Relaxed point defects in RbTaTi3Si6As2 (Amm2)

Each is one defect in a periodic cell, named by the atoms that it adds and removes. Nearby atoms may have rearranged, and its site needn't be the most stable one. Unless it was free, the lattice is the bulk crystal's, which may come from another functional.

One interstitial He atom (As10HeRb5Si30Ta5Ti15), relaxed in r2SCAN with the lattice free:
66
Lattice="7.0006 3.5162 0.0004 3.5014 -7.0346 0.0004 10.5001 5.2747 -18.3523" pbc="T T T"
Si 15.761 -0.013 -17.678
Si 12.262 3.505 -17.678
Si 15.763 3.505 -17.679
Si 19.261 3.504 -17.678
Si 15.761 7.022 -17.679
Ti 14.012 1.746 -17.055
Ti 17.512 1.745 -17.057
Ti 10.51 5.262 -17.057
Ti 14.013 5.265 -17.056
Ti 17.512 5.264 -17.057
Si 12.261 -1.772 -15.06
Si 14.011 -0.014 -15.068
Si 12.26 1.747 -15.065
Si 15.763 1.746 -15.064
Si 10.509 3.506 -15.063
Si 14.012 3.506 -15.068
Si 17.512 3.504 -15.065
Si 12.261 5.264 -15.064
Si 15.762 5.265 -15.06
Si 14.012 7.021 -15.063
Ta 12.26 -0.014 -13.09
Ta 15.762 -0.014 -13.089
Ta 8.76 3.506 -13.08
Ta 12.261 3.506 -13.09
Ta 15.763 3.506 -13.09
As 14.011 1.746 -11.981
As 10.508 -1.772 -11.908
As 10.513 1.747 -11.908
As 10.51 5.266 -11.909
As 14.012 5.261 -11.908
Rb 8.837 -3.573 -9.215
Rb 12.216 -0.093 -9.218
Rb 8.804 0.065 -9.215
Rb 8.763 3.505 -9.211
Rb 12.186 3.553 -9.217
He 14.008 1.745 -9.14
As 10.509 -1.775 -6.584
As 7.016 1.741 -6.584
As 10.518 1.75 -6.585
As 10.51 5.268 -6.584
As 7.013 -1.771 -6.346
Ti 8.769 -3.541 -5.518
Ti 5.257 0 -5.519
Ti 8.777 -0.006 -5.518
Ti 12.25 -0.019 -5.518
Ti 8.763 3.505 -5.538
Si 5.261 -5.289 -3.534
Si 7.012 -3.533 -3.518
Si 5.256 -1.768 -3.527
Si 8.77 -1.773 -3.527
Si 3.509 -0.008 -3.525
Si 7.014 -0.008 -3.518
Si 10.514 -0.012 -3.518
Si 5.262 1.747 -3.528
Si 8.765 1.748 -3.534
Si 7.016 3.502 -3.525
Ti 3.512 -1.769 -1.501
Ti 7.013 -1.77 -1.508
Ti 10.514 -1.771 -1.5
Ti 3.51 1.746 -1.501
Ti 7.014 1.748 -1.501
Si 5.263 -3.528 -0.923
Si 8.763 -3.529 -0.923
Si 1.762 -0.011 -0.923
Si 5.263 -0.012 -0.924
Si 8.762 -0.012 -0.923
